Relaxed structures: I4/mmm Ca4Sb2O(001) on Fm-3m MgO(100)

2 cells of Ca4Sb2O(001) on 5 of MgO(100), with [110] along [01-3]; the film is strained by +0.0% and +0.0% in the plane and +0.2% along its normal. The learned potential PET-MAD placed the film on the substrate, for up to three pairs of terminations. DFT then relaxed up to 6 Å on each side of the interface, with the rest of the substrate held and the rest of the film rigid, and the same atoms of each slab alone.

The interface (24 Ca, 45 Mg, 51 O and 12 Sb atoms), relaxed in r2SCAN+rVV10:
132
Lattice="2.9591 5.9181 0 -5.9181 2.9591 0 0 0 56" pbc="T T F"
O -1.482 1.479 7.49
Mg -2.962 2.959 7.506
Mg -0.003 2.959 7.506
O -4.441 4.438 7.49
O -1.482 4.438 7.49
O 1.477 4.438 7.49
Mg -2.962 5.918 7.506
Mg -0.003 5.918 7.506
Mg 2.956 5.918 7.506
O -1.482 7.397 7.49
Mg -1.482 1.479 9.594
O -2.962 2.958 9.613
O -0.003 2.959 9.613
Mg -4.441 4.439 9.594
Mg -1.482 4.439 9.594
Mg 1.477 4.439 9.594
O -2.962 5.918 9.613
O -0.003 5.918 9.613
O 2.956 5.918 9.613
Mg -1.482 7.397 9.594
O -1.481 1.479 11.706
Mg -2.961 2.959 11.689
Mg -0.002 2.959 11.689
O -4.44 4.438 11.706
O -1.481 4.438 11.706
O 1.478 4.438 11.706
Mg -2.961 5.918 11.689
Mg -0.002 5.918 11.689
Mg 2.957 5.918 11.689
O -1.481 7.397 11.706
O 0 0 13.789
Mg -1.48 1.48 13.789
O -2.959 2.959 13.789
O 0 2.959 13.789
Mg -4.439 4.439 13.789
Mg -1.48 4.439 13.789
Mg 1.48 4.439 13.789
O -2.959 5.918 13.789
O 0 5.918 13.789
Mg -1.48 7.398 13.789
Mg 0 0 15.881
O -1.48 1.48 15.881
Mg -2.959 2.959 15.881
Mg 0 2.959 15.881
O -4.439 4.439 15.881
O -1.48 4.439 15.881
O 1.48 4.439 15.881
Mg -2.959 5.918 15.881
Mg 0 5.918 15.881
O -1.48 7.398 15.881
O 0 0 17.974
Mg -1.48 1.48 17.974
O -2.959 2.959 17.974
O 0 2.959 17.974
Mg -4.439 4.439 17.974
Mg -1.48 4.439 17.974
Mg 1.48 4.439 17.974
O -2.959 5.918 17.974
O 0 5.918 17.974
Mg -1.48 7.398 17.974
O -1.483 1.481 20.071
Mg -5.916 2.958 20.066
Mg -2.96 2.96 20.074
Mg 0.001 2.959 20.073
O -4.435 4.443 20.072
O -1.479 4.439 20.071
O 1.478 4.435 20.073
Mg -2.957 5.919 20.076
Mg 0 5.917 20.075
O -1.475 7.394 20.074
O -2.957 8.874 22.112
Mg -1.486 1.492 22.164
O -2.94 2.97 22.189
O -0.007 2.979 22.181
Mg -4.419 4.441 22.173
Mg -1.478 4.442 22.164
Mg 1.47 4.433 22.176
O -2.944 5.898 22.199
O -0.021 5.909 22.193
Mg -1.478 7.381 22.185
Mg 2.947 5.923 24.106
O -1.442 1.488 24.213
O -4.439 4.394 24.242
O 1.476 4.472 24.243
Mg -2.977 2.917 24.333
Mg 0.05 2.924 24.299
Mg 0.039 5.969 24.349
O -1.521 7.406 24.277
Mg -3.005 5.941 24.387
O -1.455 4.424 24.656
Ca -1.309 4.364 27.023
Ca -5.642 2.821 27.353
Sb -4.212 5.821 27.541
Sb 0.239 7.277 27.537
O -5.676 2.849 29.735
Ca -0.502 2.13 29.808
Ca -3.441 3.587 29.83
Ca 0.955 5.07 29.815
Ca -1.984 6.526 29.837
O -1.247 4.328 29.893
Sb -2.721 1.369 32.084
Sb -4.201 5.807 32.084
Ca -5.681 2.848 32.507
Ca -1.242 4.328 32.507
Ca -2.721 1.369 35.266
Ca -4.201 5.807 35.266
Sb -5.681 2.848 35.689
Sb -1.242 4.328 35.689
O -2.721 1.369 37.958
Ca -0.502 2.108 37.958
Ca -3.461 3.588 37.958
Ca 0.977 5.067 37.958
O -4.201 5.807 37.958
Ca -1.982 6.547 37.958
Sb -5.681 2.848 40.226
Sb -1.242 4.328 40.226
Ca -2.721 1.369 40.649
Ca -4.201 5.807 40.649
Ca -5.681 2.848 43.408
Ca -1.242 4.328 43.408
Sb -2.721 1.369 43.831
Sb -4.201 5.807 43.831
Ca -0.504 2.107 46.096
Ca -3.461 3.586 46.098
Ca 0.977 5.066 46.098
Ca -1.984 6.545 46.096
O -5.682 2.847 46.152
O -1.243 4.326 46.152
Sb -2.721 1.368 48.387
Sb -4.2 5.807 48.387
Ca -5.68 2.846 48.622
Ca -1.242 4.326 48.622

The strained slab of I4/mmm Ca4Sb2O(001) alone (24 Ca, 6 O and 12 Sb atoms), relaxed in r2SCAN+rVV10:
42
Lattice="2.9591 5.9181 0 -5.9181 2.9591 0 0 0 34.56" pbc="T T F"
Ca -5.673 2.846 6.604
Ca -1.231 4.326 6.608
Sb -2.713 1.366 6.848
Sb -4.191 5.804 6.846
Ca -0.489 2.107 9.141
O -5.671 2.843 9.079
Ca -3.45 3.58 9.137
O -1.231 4.323 9.077
Ca 0.988 5.066 9.141
Ca -1.976 6.545 9.141
Sb -2.714 1.368 11.418
Sb -4.194 5.807 11.418
Ca -5.673 2.848 11.841
Ca -1.234 4.327 11.841
Ca -2.714 1.368 14.6
Ca -4.194 5.807 14.6
Sb -5.673 2.848 15.023
Sb -1.234 4.327 15.023
O -2.714 1.368 17.292
Ca -0.495 2.108 17.292
Ca -3.454 3.587 17.292
Ca 0.985 5.067 17.292
O -4.194 5.807 17.292
Ca -1.974 6.546 17.292
Sb -5.673 2.848 19.56
Sb -1.234 4.327 19.56
Ca -2.714 1.368 19.983
Ca -4.194 5.807 19.983
Ca -5.673 2.848 22.742
Ca -1.234 4.327 22.742
Sb -2.714 1.368 23.165
Sb -4.194 5.807 23.165
Ca -0.497 2.106 25.43
Ca -3.454 3.585 25.432
Ca 0.985 5.065 25.432
Ca -1.976 6.545 25.43
O -5.674 2.846 25.486
O -1.235 4.325 25.486
Sb -2.713 1.368 27.721
Sb -4.193 5.806 27.721
Ca -5.673 2.846 27.956
Ca -1.234 4.325 27.956
